Relaxed structures: P-31m Ta2N(11-2-1) on F-43m CdS(110)

2 cells of Ta2N(11-2-1) on 4 of CdS(110), with [1-21-3] along [1-1-2]; the film is strained by +0.0% and −4.9% in the plane and +1.9% along its normal. The learned potential PET-MAD placed the film on the substrate, for up to three pairs of terminations. DFT then relaxed up to 6 Å on each side of the interface, with the rest of the substrate held and the rest of the film rigid, and the same atoms of each slab alone.

The interface (44 Cd, 30 N, 44 S and 60 Ta atoms), relaxed in r2SCAN+rVV10:
178
Lattice="4.1451 5.862 0 -12.4352 5.862 0 0 0 48" pbc="T T F"
S -2.065 1.59 7.221
S -10.355 7.452 7.221
S -6.21 7.452 7.221
S -2.065 7.452 7.221
Cd 0.007 0.443 7.87
Cd -8.283 6.305 7.87
Cd -4.138 6.305 7.87
Cd 0.007 6.305 7.87
Cd -6.213 2.965 9.318
Cd -2.067 2.965 9.318
Cd 2.078 2.965 9.318
Cd -6.213 8.827 9.318
S -8.285 4.418 9.487
S -4.14 4.418 9.487
S 0.005 4.418 9.487
S -8.285 10.28 9.487
S -2.069 1.511 11.459
S -10.359 7.373 11.459
S -6.214 7.373 11.459
S -2.069 7.373 11.459
Cd 0.003 0.048 11.553
Cd -8.287 5.91 11.553
Cd -4.142 5.91 11.553
Cd 0.003 5.91 11.553
Cd -6.218 2.931 13.563
Cd -2.073 2.931 13.563
Cd 2.072 2.931 13.563
S -8.29 4.396 13.563
S -4.145 4.396 13.563
S 0 4.396 13.563
Cd -6.218 8.793 13.563
S -8.29 10.258 13.563
Cd 0 0 15.636
S -2.072 1.466 15.636
Cd -8.29 5.862 15.636
Cd -4.145 5.862 15.636
Cd 0 5.862 15.636
S -10.363 7.327 15.636
S -6.218 7.327 15.636
S -2.073 7.327 15.636
Cd -6.218 2.931 17.708
Cd -2.073 2.931 17.708
Cd 2.072 2.931 17.708
S -8.29 4.396 17.708
S -4.145 4.396 17.708
S 0 4.396 17.708
Cd -6.218 8.793 17.708
S -8.29 10.258 17.708
Cd 0 0 19.781
S -2.072 1.466 19.781
Cd -8.29 5.862 19.781
Cd -4.145 5.862 19.781
Cd 0 5.862 19.781
S -10.363 7.327 19.781
S -6.218 7.327 19.781
S -2.073 7.327 19.781
Cd -6.218 2.931 21.853
Cd -2.073 2.931 21.853
Cd 2.072 2.931 21.853
S -8.29 4.396 21.853
S -4.145 4.396 21.853
S 0 4.396 21.853
Cd -6.218 8.793 21.853
S -8.29 10.258 21.853
Cd -0.026 5.948 23.833
Cd -8.275 5.991 23.821
S -10.467 7.237 23.823
S -2.033 1.45 23.907
Cd -4.104 5.896 23.926
S -6.165 7.365 24.013
S -2.063 7.431 24.009
Cd -8.328 11.607 23.973
S -8.458 9.829 25.728
Cd -1.969 3.001 25.831
S -8.36 4.472 25.82
S 0.028 4.588 25.921
Cd 1.71 2.685 25.956
Cd -6.221 3.148 26.026
S -4.045 4.486 26.073
Cd -6.194 8.795 26.188
Cd 3.16 4.649 27.943
Cd -8.38 5.858 27.917
S -10.826 7.025 27.921
Cd -2.644 5.248 28.042
S -1.676 2.226 28.324
Cd 0.452 5.773 28.287
S -2.754 8.061 28.377
S -6.044 8.722 28.876
Ta -0.154 0.995 29.874
Ta -0.893 3.847 30.086
Ta -6.396 3.868 30.162
N -5.329 5.674 30.197
Ta -7.059 6.736 30.231
Ta -1.5 6.847 30.197
N -4.58 2.815 30.329
N 0.851 2.814 30.311
Ta -7.793 9.827 30.341
N -10.871 5.722 30.38
Ta -9.829 7.553 30.441
Ta 1.974 4.635 30.541
Ta -4.29 7.633 30.471
Ta -2.771 1.795 30.615
Ta -9.066 4.633 30.574
Ta -3.636 4.663 30.739
N -1.761 5.175 31.472
N -8.044 8.081 31.5
Ta 0.675 2.721 32.458
Ta -4.829 2.767 32.52
Ta -11.055 5.745 32.491
Ta -5.523 5.691 32.508
Ta -0.006 5.688 32.513
Ta -6.231 8.625 32.548
N -3.077 1.66 32.74
N -9.299 4.589 32.69
N 1.737 4.616 32.703
N -4.454 7.569 32.658
Ta -1.995 3.545 32.898
Ta 2.823 6.433 32.91
Ta -8.269 6.483 32.887
Ta -2.685 6.488 32.883
Ta -8.942 9.377 32.899
Ta -3.39 9.382 32.883
N 0.442 1.128 33.888
N -5.776 4.053 33.885
Ta -3.325 1.61 34.888
Ta -9.557 4.546 34.881
Ta 1.482 4.545 34.864
Ta -4.017 4.574 34.873
Ta -10.24 7.494 34.876
Ta -4.72 7.493 34.857
N -2.961 6.419 35.043
N -2.27 3.472 35.062
N -8.484 6.4 35.06
N -9.182 9.347 35.056
Ta -0.503 2.401 35.263
Ta -6.721 5.332 35.263
Ta -1.211 5.325 35.255
Ta -7.428 8.256 35.255
Ta -1.893 8.269 35.255
Ta -8.111 11.2 35.255
N 0.569 5.837 36.247
N -5.649 8.768 36.247
Ta -2.485 3.413 37.237
Ta -8.702 6.344 37.237
Ta -3.176 6.368 37.236
Ta -9.393 9.299 37.236
Ta 2.329 6.359 37.273
Ta -3.888 9.29 37.273
N -0.745 2.337 37.454
N -6.963 5.268 37.454
N -2.124 8.22 37.454
N -8.342 11.151 37.454
Ta 0.302 4.212 37.626
Ta -5.915 7.143 37.626
Ta -0.372 7.13 37.617
Ta -6.589 10.061 37.617
Ta -5.207 4.204 37.661
Ta -11.424 7.135 37.661
N -3.383 4.755 38.561
N -9.6 7.686 38.561
Ta -1.579 5.256 39.523
Ta -7.797 8.187 39.523
Ta -2.298 8.148 39.638
Ta -8.516 11.079 39.638
Ta -0.893 2.316 39.678
Ta -7.111 5.247 39.678
Ta -3.641 3.098 39.834
Ta -9.858 6.029 39.834
Ta 1.9 3.125 39.883
Ta 1.231 6.026 39.935
Ta -4.317 6.056 39.883
N -0.523 7.096 39.936
Ta -4.986 8.957 39.935
N -6.74 10.027 39.936
N 0.16 4.193 39.998
N -6.058 7.124 39.998
N -1.192 0.685 40.789
N -7.409 3.616 40.789

The strained slab of P-31m Ta2N(11-2-1) alone (30 N and 60 Ta atoms), relaxed in r2SCAN+rVV10:
90
Lattice="4.1451 5.862 0 -12.4352 5.862 0 0 0 24" pbc="T T F"
N 0.934 2.825 6.63
N -5.284 5.756 6.63
N -4.583 2.824 6.681
N -10.801 5.755 6.681
Ta -0.171 0.962 6.835
Ta -0.815 3.844 6.795
Ta -6.388 3.893 6.835
Ta -7.032 6.775 6.795
Ta -1.501 6.884 6.818
Ta -7.719 9.815 6.818
Ta -2.803 1.796 7.108
Ta -9.021 4.727 7.108
Ta -3.582 4.683 7.114
Ta 2.003 4.683 7.085
Ta -9.8 7.614 7.114
Ta -4.215 7.614 7.085
N -1.782 5.186 8.04
N -8 8.117 8.04
Ta -4.794 2.814 9.031
Ta 0.742 2.781 9.018
Ta -11.012 5.745 9.031
Ta -5.476 5.712 9.018
Ta 0.016 5.722 9.03
Ta -6.202 8.653 9.03
N -3.043 1.686 9.219
N -9.261 4.617 9.219
N 1.793 4.666 9.218
N -4.424 7.597 9.218
Ta -2 3.572 9.431
Ta -8.218 6.503 9.431
Ta -2.668 6.509 9.433
Ta -8.886 9.44 9.433
Ta -1.287 0.633 9.459
Ta -7.504 3.564 9.459
N 0.482 1.152 10.416
N -5.735 4.083 10.416
Ta -3.309 1.642 11.403
Ta -9.527 4.573 11.403
Ta -3.98 4.604 11.409
Ta 1.518 4.589 11.381
Ta -10.197 7.535 11.409
Ta -4.7 7.52 11.381
N -2.233 3.498 11.596
N -8.451 6.429 11.596
N -2.926 6.448 11.584
N -9.144 9.379 11.584
Ta -0.466 2.429 11.794
Ta -6.684 5.36 11.794
Ta -1.173 5.353 11.787
Ta -7.391 8.284 11.787
Ta -1.856 8.297 11.786
Ta -8.073 11.228 11.786
N 0.606 5.865 12.778
N -5.612 8.796 12.778
Ta -2.448 3.441 13.768
Ta -8.665 6.372 13.768
Ta -3.138 6.396 13.767
Ta 2.367 6.387 13.804
Ta -9.356 9.327 13.767
Ta -3.851 9.318 13.804
N -0.708 2.365 13.985
N -6.926 5.296 13.985
N -2.087 8.248 13.985
N -8.304 11.179 13.985
Ta -0.334 7.159 14.148
Ta -6.552 10.089 14.148
Ta -5.169 4.232 14.192
Ta 0.339 4.24 14.157
Ta -11.387 7.164 14.192
Ta -5.878 7.171 14.157
N -3.346 4.783 15.092
N -9.563 7.714 15.092
Ta -1.542 5.284 16.054
Ta -7.76 8.215 16.054
Ta -0.856 2.344 16.209
Ta -7.074 5.275 16.209
Ta -2.261 8.176 16.169
Ta -8.478 11.107 16.169
Ta -3.604 3.126 16.365
Ta 1.938 3.153 16.414
Ta -9.821 6.057 16.365
Ta -4.28 6.084 16.414
N 0.197 4.221 16.529
Ta 1.269 6.054 16.466
N -0.485 7.124 16.467
N -6.021 7.152 16.529
Ta -4.949 8.985 16.466
N -6.703 10.055 16.467
N -1.154 0.713 17.32
N -7.372 3.644 17.32

The interface (44 Cd, 30 N, 44 S and 60 Ta atoms), relaxed in r2SCAN+rVV10:
178
Lattice="4.1451 5.862 0 -12.4352 5.862 0 0 0 46.08" pbc="T T F"
S -2.065 1.59 6.596
S -10.355 7.452 6.596
S -6.21 7.452 6.596
S -2.065 7.452 6.596
Cd 0.007 0.443 7.245
Cd -8.283 6.305 7.245
Cd -4.138 6.305 7.245
Cd 0.007 6.305 7.245
Cd -6.213 2.965 8.694
Cd -2.067 2.965 8.694
Cd 2.078 2.965 8.694
Cd -6.213 8.827 8.694
S -8.285 4.418 8.863
S -4.14 4.418 8.863
S 0.005 4.418 8.863
S -8.285 10.28 8.863
S -2.069 1.511 10.834
S -10.359 7.373 10.834
S -6.214 7.373 10.834
S -2.069 7.373 10.834
Cd 0.003 0.048 10.928
Cd -8.287 5.91 10.928
Cd -4.142 5.91 10.928
Cd 0.003 5.91 10.928
Cd -6.218 2.931 12.938
Cd -2.073 2.931 12.938
Cd 2.072 2.931 12.938
S -8.29 4.396 12.938
S -4.145 4.396 12.938
S 0 4.396 12.938
Cd -6.218 8.793 12.938
S -8.29 10.258 12.938
Cd 0 0 15.011
S -2.072 1.466 15.011
Cd -8.29 5.862 15.011
Cd -4.145 5.862 15.011
Cd 0 5.862 15.011
S -10.363 7.327 15.011
S -6.218 7.327 15.011
S -2.073 7.327 15.011
Cd -6.218 2.931 17.084
Cd -2.073 2.931 17.084
Cd 2.072 2.931 17.084
S -8.29 4.396 17.084
S -4.145 4.396 17.084
S 0 4.396 17.084
Cd -6.218 8.793 17.084
S -8.29 10.258 17.084
Cd 0 0 19.156
S -2.072 1.466 19.156
Cd -8.29 5.862 19.156
Cd -4.145 5.862 19.156
Cd 0 5.862 19.156
S -10.363 7.327 19.156
S -6.218 7.327 19.156
S -2.073 7.327 19.156
Cd -6.218 2.931 21.228
Cd -2.073 2.931 21.228
Cd 2.072 2.931 21.228
S -8.29 4.396 21.228
S -4.145 4.396 21.228
S 0 4.396 21.228
Cd -6.218 8.793 21.228
S -8.29 10.258 21.228
Cd 0.035 0.112 23.203
S -2.157 1.351 23.23
Cd -8.255 6.032 23.154
Cd -4.152 5.816 23.32
S -2.109 7.321 23.348
S -10.348 7.435 23.344
S -6.129 7.407 23.339
Cd -0.104 5.765 23.354
S -8.068 4.63 25.249
S -8.2 10.32 25.224
S -4.07 4.215 25.268
Cd -6.012 9.094 25.253
Cd 2.06 3.166 25.4
S -0.223 4.233 25.373
Cd -2.075 8.761 25.426
Cd -2.107 2.515 25.473
Cd -7.801 6.429 26.97
S 1.701 6.611 27.316
S -10.11 7.429 27.327
Cd -4.259 5.565 27.398
S -5.576 7.774 27.403
Cd -1.223 5.312 27.477
Cd -8.043 11.352 27.51
S -2.024 8.336 28.034
N -0.49 2.62 28.916
N -7.011 5.521 28.86
Ta -2.379 2.084 29.414
Ta -3.927 7.936 29.576
Ta 2.429 5.142 29.678
Ta -9.415 8.006 29.663
Ta -3.047 4.916 29.834
N -4.101 3.142 29.916
Ta -8.643 5.027 29.867
N 0.664 6.117 29.938
Ta -5.886 4.244 29.96
N -10.401 6.117 29.971
Ta -6.645 7.207 29.986
N -5.581 9.093 29.965
Ta -0.399 4.199 30.088
Ta -1.069 7.228 30.134
Ta 0.218 1.27 30.193
Ta -7.299 10.143 30.169
N -2.896 6.706 30.967
N -9.118 9.617 31.026
Ta 1.58 3.244 32.042
Ta -4.659 6.173 31.976
Ta 0.909 6.188 32.046
Ta -3.952 3.211 32.066
Ta -10.177 6.166 32.111
Ta -5.345 9.098 32.112
N -5.709 4.314 32.199
N -6.418 7.231 32.214
N 0.508 1.384 32.302
N -0.179 4.333 32.261
Ta -7.459 5.388 32.424
Ta -1.962 5.404 32.445
Ta -8.172 8.319 32.433
Ta -2.647 8.321 32.397
Ta -1.24 2.49 32.455
Ta 3.581 5.349 32.46
N -3.011 1.941 33.453
N -9.215 4.877 33.462
Ta 0.759 1.452 34.424
Ta -5.459 4.383 34.424
Ta 0.07 4.377 34.418
Ta -6.148 7.308 34.418
Ta -0.634 7.3 34.428
Ta -6.852 10.231 34.428
N -1.687 5.449 34.61
N 3.832 5.452 34.623
N -7.905 8.38 34.61
N -2.385 8.383 34.623
Ta -2.754 3.583 34.807
Ta -8.972 6.514 34.807
Ta -3.437 6.527 34.808
Ta 2.074 6.52 34.815
Ta -9.654 9.458 34.808
Ta -4.144 9.451 34.815
N 1.004 3.084 35.798
N -5.214 6.015 35.798
Ta -0.771 2.558 36.787
Ta -6.988 5.489 36.787
Ta -1.471 5.501 36.783
Ta -7.688 8.432 36.783
Ta -2.161 8.423 36.782
Ta -8.379 11.354 36.782
N -2.527 3.628 37.016
N -8.745 6.559 37.016
N 2.306 6.586 37.014
N -3.912 9.517 37.014
Ta -3.613 1.784 37.191
Ta -9.83 4.715 37.191
Ta -4.289 4.718 37.174
Ta 1.245 4.708 37.184
Ta -10.507 7.65 37.174
Ta -4.973 7.639 37.184
N -1.26 7.106 38.15
N -7.478 10.037 38.15
Ta -2.318 3.736 39.123
Ta -3.084 6.595 39.075
Ta 2.503 6.585 39.143
Ta -8.536 6.667 39.123
Ta -9.301 9.526 39.075
Ta -3.715 9.516 39.143
Ta 0.343 2.886 39.366
Ta -5.875 5.817 39.366
Ta -5.166 2.898 39.462
N -4.123 4.73 39.474
N 1.393 4.739 39.524
Ta -11.384 5.829 39.462
Ta -0.343 5.798 39.504
N -10.341 7.661 39.474
N -4.825 7.67 39.524
Ta -6.56 8.729 39.504

The strained slab of P-31m Ta2N(11-2-1) alone (30 N and 60 Ta atoms), relaxed in r2SCAN+rVV10:
90
Lattice="4.1451 5.862 0 -12.4352 5.862 0 0 0 24" pbc="T T F"
N -0.709 2.626 6.664
N -6.926 5.558 6.664
Ta -2.45 2.115 7.535
N -4.242 3.179 7.527
Ta -8.668 5.046 7.535
N -10.459 6.11 7.527
N 0.595 6.116 7.469
N -5.623 9.047 7.469
Ta -3.16 4.991 7.714
Ta 2.363 5.121 7.677
Ta -9.377 7.922 7.714
Ta -3.854 8.052 7.677
Ta 0.206 1.302 7.839
Ta -6.012 4.234 7.839
Ta -0.451 4.236 7.815
Ta -6.669 7.168 7.815
Ta -1.103 7.187 7.942
Ta -7.321 10.118 7.942
N -2.884 6.695 8.903
N -9.101 9.626 8.903
Ta 1.519 3.222 9.844
Ta -4.699 6.153 9.844
Ta 0.784 6.175 9.847
Ta -5.434 9.106 9.847
Ta -4.038 3.191 9.861
Ta -10.256 6.122 9.861
N 0.438 1.391 10.018
N -5.78 4.322 10.018
N -0.246 4.282 10.019
N -6.463 7.213 10.019
Ta -1.314 2.457 10.21
Ta -7.532 5.388 10.21
Ta -1.978 5.385 10.255
Ta 3.558 5.38 10.254
Ta -8.196 8.316 10.255
Ta -2.659 8.311 10.254
N -3.065 1.934 11.234
N -9.283 4.865 11.234
Ta 0.711 1.444 12.217
Ta -5.507 4.375 12.217
Ta 0.021 4.369 12.211
Ta -6.197 7.3 12.211
Ta -0.683 7.292 12.221
Ta -6.9 10.223 12.221
N -1.736 5.441 12.403
N 3.784 5.444 12.416
N -7.953 8.372 12.403
N -2.434 8.375 12.416
Ta -2.803 3.575 12.599
Ta -9.021 6.506 12.599
Ta -3.485 6.519 12.6
Ta 2.025 6.513 12.608
Ta -9.703 9.45 12.6
Ta -4.192 9.444 12.608
N 0.955 3.076 13.591
N -5.263 6.007 13.591
Ta -0.819 2.55 14.579
Ta -7.037 5.481 14.579
Ta -1.519 5.493 14.576
Ta -7.737 8.424 14.576
Ta -2.21 8.415 14.575
Ta -8.428 11.346 14.575
N -2.576 3.62 14.809
N -8.793 6.551 14.809
N 2.257 6.578 14.807
N -3.96 9.509 14.807
Ta -3.661 1.776 14.984
Ta -9.879 4.707 14.984
Ta -4.338 4.711 14.967
Ta 1.196 4.701 14.977
Ta -10.555 7.642 14.967
Ta -5.021 7.632 14.977
N -1.309 7.098 15.943
N -7.526 10.029 15.943
Ta -2.367 3.728 16.915
Ta -3.132 6.587 16.868
Ta 2.454 6.577 16.936
Ta -8.584 6.659 16.915
Ta -9.35 9.518 16.868
Ta -3.764 9.508 16.936
Ta 0.295 2.878 17.159
Ta -5.923 5.809 17.159
Ta -5.215 2.89 17.255
N -4.172 4.722 17.267
N 1.344 4.731 17.317
Ta -11.432 5.821 17.255
Ta -0.391 5.79 17.296
N -10.389 7.653 17.267
N -4.873 7.662 17.317
Ta -6.609 8.721 17.296
